Relaxed surfaces of CoGa2 (P4/mmm)

Miller indices refer to the conventional cell with roughly a = 4.1 Å, c = 2.6 Å. A slab's termination, or an adsorbate's site, needn't be the most stable one. Unless it was free, the lattice is the bulk crystal's, which may come from another functional.

A (100) slab (6 Co and 12 Ga atoms), relaxed in RPBE:
18
Lattice="2.6769 0 0 0 8.3626 0 0 0 26.5638" pbc="T T F"
Ga 1.338 0 6.801
Ga 1.338 2.173 8.925
Ga 1.338 6.189 8.925
Co 0 0 8.96
Co 0 4.181 9.327
Ga 1.338 0 11.043
Ga 1.338 4.181 11.299
Co 0 0 13.149
Ga 1.338 2.091 13.282
Ga 1.338 6.272 13.282
Co 0 4.181 13.415
Ga 1.338 0 15.265
Ga 1.338 4.181 15.521
Co 0 0 17.237
Ga 1.338 2.008 17.639
Co 0 4.181 17.604
Ga 1.338 6.354 17.639
Ga 1.338 4.181 19.763

A (100) slab with H added as an adsorbate (18 Co, 36 Ga and 1 H atoms), relaxed in RPBE with the first 33 atoms held:
55
Lattice="8.0307 0 0 0 8.3626 0 0 0 26.5638" pbc="T T F"
Ga 1.338 0 5.551
Ga 4.015 0 5.551
Ga 6.692 0 5.551
Co 0 0 7.71
Co 2.677 0 7.71
Co 5.354 0 7.71
Ga 1.338 2.173 7.675
Ga 4.015 2.173 7.675
Ga 6.692 2.173 7.675
Ga 1.338 6.189 7.675
Ga 4.015 6.189 7.675
Ga 6.692 6.189 7.675
Co 0 4.181 8.077
Co 2.677 4.181 8.077
Co 5.354 4.181 8.077
Ga 1.338 0 9.793
Ga 4.015 0 9.793
Ga 6.692 0 9.793
Ga 1.338 4.181 10.049
Ga 4.015 4.181 10.049
Ga 6.692 4.181 10.049
Co 0 0 11.899
Co 2.677 0 11.899
Co 5.354 0 11.899
Ga 1.338 2.091 12.032
Ga 4.015 2.091 12.032
Ga 6.692 2.091 12.032
Ga 1.338 6.272 12.032
Ga 4.015 6.272 12.032
Ga 6.692 6.272 12.032
Co 0 4.181 12.165
Co 2.677 4.181 12.165
Co 5.354 4.181 12.165
Ga 1.338 0 14.012
Ga 4.012 0 14.024
Ga 6.696 0 14.024
Ga 1.338 4.181 14.241
Ga 4.023 4.181 14.269
Ga 6.685 4.181 14.269
Co 0.034 0 16.035
Co 2.643 0 16.035
Co 5.354 0 15.988
Ga 1.338 2.084 16.251
Co 2.686 4.181 16.339
Co 8.021 4.181 16.339
Ga 1.338 6.278 16.251
Ga 4.018 2.005 16.416
Ga 6.69 2.005 16.416
Co 5.354 4.181 16.363
Ga 4.018 6.358 16.416
Ga 6.69 6.358 16.416
H 1.338 0 17.103
Ga 1.338 4.181 18.495
Ga 4.011 4.181 18.526
Ga 6.697 4.181 18.526

A (100) slab with H added as an adsorbate (18 Co, 36 Ga and 1 H atoms), relaxed in RPBE with the first 33 atoms held:
55
Lattice="8.0307 0 0 0 8.3626 0 0 0 26.5638" pbc="T T F"
Ga 1.338 0 5.551
Ga 4.015 0 5.551
Ga 6.692 0 5.551
Co 0 0 7.71
Co 2.677 0 7.71
Co 5.354 0 7.71
Ga 1.338 2.173 7.675
Ga 4.015 2.173 7.675
Ga 6.692 2.173 7.675
Ga 1.338 6.189 7.675
Ga 4.015 6.189 7.675
Ga 6.692 6.189 7.675
Co 0 4.181 8.077
Co 2.677 4.181 8.077
Co 5.354 4.181 8.077
Ga 1.338 0 9.793
Ga 4.015 0 9.793
Ga 6.692 0 9.793
Ga 1.338 4.181 10.049
Ga 4.015 4.181 10.049
Ga 6.692 4.181 10.049
Co 0 0 11.899
Co 2.677 0 11.899
Co 5.354 0 11.899
Ga 1.338 2.091 12.032
Ga 4.015 2.091 12.032
Ga 6.692 2.091 12.032
Ga 1.338 6.272 12.032
Ga 4.015 6.272 12.032
Ga 6.692 6.272 12.032
Co 0 4.181 12.165
Co 2.677 4.181 12.165
Co 5.354 4.181 12.165
Ga 1.338 0 14.014
Ga 4.014 0 14.006
Ga 6.693 0 14.006
Ga 1.338 4.181 14.31
Ga 3.972 4.181 14.258
Ga 6.735 4.181 14.258
Co 2.682 0 15.98
Co 5.354 0 15.975
Co 8.025 0 15.98
Co 5.354 4.181 16.207
Ga 1.338 1.987 16.417
Ga 4.019 2.009 16.355
Ga 6.688 2.009 16.355
Ga 1.338 6.376 16.417
Ga 4.019 6.354 16.355
Ga 6.688 6.354 16.355
Co 0.009 4.181 16.467
Co 2.668 4.181 16.467
Ga 4.098 4.181 18.407
Ga 6.61 4.181 18.407
Ga 1.338 4.181 18.495
H 1.338 4.181 20.071

A (100) slab with H added as an adsorbate (18 Co, 36 Ga and 1 H atoms), relaxed in RPBE with the first 33 atoms held:
55
Lattice="8.0307 0 0 0 8.3626 0 0 0 26.5638" pbc="T T F"
Ga 1.338 0 5.551
Ga 4.015 0 5.551
Ga 6.692 0 5.551
Co 0 0 7.71
Co 2.677 0 7.71
Co 5.354 0 7.71
Ga 1.338 2.173 7.675
Ga 4.015 2.173 7.675
Ga 6.692 2.173 7.675
Ga 1.338 6.189 7.675
Ga 4.015 6.189 7.675
Ga 6.692 6.189 7.675
Co 0 4.181 8.077
Co 2.677 4.181 8.077
Co 5.354 4.181 8.077
Ga 1.338 0 9.793
Ga 4.015 0 9.793
Ga 6.692 0 9.793
Ga 1.338 4.181 10.049
Ga 4.015 4.181 10.049
Ga 6.692 4.181 10.049
Co 0 0 11.899
Co 2.677 0 11.899
Co 5.354 0 11.899
Ga 1.338 2.091 12.032
Ga 4.015 2.091 12.032
Ga 6.692 2.091 12.032
Ga 1.338 6.272 12.032
Ga 4.015 6.272 12.032
Ga 6.692 6.272 12.032
Co 0 4.181 12.165
Co 2.677 4.181 12.165
Co 5.354 4.181 12.165
Ga 1.328 0 14.023
Ga 4.015 0.001 14.003
Ga 6.703 0 14.023
Ga 1.343 4.183 14.261
Ga 4.015 4.183 14.275
Ga 6.688 4.183 14.261
Co 2.694 0.001 15.97
Co 5.337 0.001 15.97
Co 0 0.002 16.087
Co 0 4.183 16.331
Ga 1.343 2.016 16.358
Ga 4.015 2.018 16.388
Ga 6.687 2.016 16.358
Co 2.674 4.183 16.362
Co 5.357 4.183 16.362
Ga 1.343 6.349 16.359
Ga 4.015 6.347 16.387
Ga 6.688 6.349 16.359
H 0 0.01 17.597
Ga 1.333 4.18 18.499
Ga 4.015 4.185 18.531
Ga 6.698 4.18 18.499

A (100) slab with S added as an adsorbate (18 Co, 36 Ga and 1 S atoms), relaxed in RPBE with the first 33 atoms held:
55
Lattice="8.0307 0 0 0 8.3626 0 0 0 26.5638" pbc="T T F"
Ga 1.338 0 5.551
Ga 4.015 0 5.551
Ga 6.692 0 5.551
Co 0 0 7.71
Co 2.677 0 7.71
Co 5.354 0 7.71
Ga 1.338 2.173 7.675
Ga 4.015 2.173 7.675
Ga 6.692 2.173 7.675
Ga 1.338 6.189 7.675
Ga 4.015 6.189 7.675
Ga 6.692 6.189 7.675
Co 0 4.181 8.077
Co 2.677 4.181 8.077
Co 5.354 4.181 8.077
Ga 1.338 0 9.793
Ga 4.015 0 9.793
Ga 6.692 0 9.793
Ga 1.338 4.181 10.049
Ga 4.015 4.181 10.049
Ga 6.692 4.181 10.049
Co 0 0 11.899
Co 2.677 0 11.899
Co 5.354 0 11.899
Ga 1.338 2.091 12.032
Ga 4.015 2.091 12.032
Ga 6.692 2.091 12.032
Ga 1.338 6.272 12.032
Ga 4.015 6.272 12.032
Ga 6.692 6.272 12.032
Co 0 4.181 12.165
Co 2.677 4.181 12.165
Co 5.354 4.181 12.165
Ga 1.337 0 14.006
Ga 4.017 0 14.006
Ga 6.692 0 14.011
Ga 1.339 4.181 14.271
Ga 4.015 4.181 14.271
Ga 6.692 4.181 14.293
Co 2.677 0 15.972
Co 5.356 0 15.978
Co 8.028 0 15.978
Co 2.677 4.181 16.339
Ga 1.343 2.004 16.361
Ga 4.01 2.004 16.361
Ga 6.692 2.001 16.398
Co 0.007 4.181 16.389
Co 5.347 4.181 16.389
Ga 1.344 6.359 16.361
Ga 4.01 6.359 16.361
Ga 6.692 6.362 16.398
Ga 1.278 4.182 18.426
Ga 4.076 4.182 18.426
Ga 6.692 4.181 18.507
S 2.677 4.18 20.199

A (100) slab with S added as an adsorbate (18 Co, 36 Ga and 1 S atoms), relaxed in RPBE with the first 33 atoms held:
55
Lattice="8.0307 0 0 0 8.3626 0 0 0 26.5638" pbc="T T F"
Ga 1.338 0 5.551
Ga 4.015 0 5.551
Ga 6.692 0 5.551
Co 0 0 7.71
Co 2.677 0 7.71
Co 5.354 0 7.71
Ga 1.338 2.173 7.675
Ga 4.015 2.173 7.675
Ga 6.692 2.173 7.675
Ga 1.338 6.189 7.675
Ga 4.015 6.189 7.675
Ga 6.692 6.189 7.675
Co 0 4.181 8.077
Co 2.677 4.181 8.077
Co 5.354 4.181 8.077
Ga 1.338 0 9.793
Ga 4.015 0 9.793
Ga 6.692 0 9.793
Ga 1.338 4.181 10.049
Ga 4.015 4.181 10.049
Ga 6.692 4.181 10.049
Co 0 0 11.899
Co 2.677 0 11.899
Co 5.354 0 11.899
Ga 1.338 2.091 12.032
Ga 4.015 2.091 12.032
Ga 6.692 2.091 12.032
Ga 1.338 6.272 12.032
Ga 4.015 6.272 12.032
Ga 6.692 6.272 12.032
Co 0 4.181 12.165
Co 2.677 4.181 12.165
Co 5.354 4.181 12.165
Ga 4.005 0.012 14.017
Ga 6.703 0.012 14.017
Ga 1.338 8.342 14.057
Ga 1.338 4.201 14.246
Ga 4.02 4.164 14.252
Ga 6.687 4.164 14.252
Co 5.354 8.361 15.966
Co 0 0.025 16.069
Co 2.677 0.025 16.069
Ga 1.338 2.102 16.291
Co 2.699 4.174 16.33
Co 5.354 4.177 16.333
Co 8.008 4.174 16.33
Ga 4.024 6.338 16.327
Ga 6.684 6.338 16.327
Ga 4.025 2.023 16.389
Ga 6.683 2.023 16.389
Ga 1.338 6.25 16.368
S 1.338 8.077 17.898
Ga 4.014 4.194 18.497
Ga 6.694 4.194 18.497
Ga 1.338 4.365 18.564
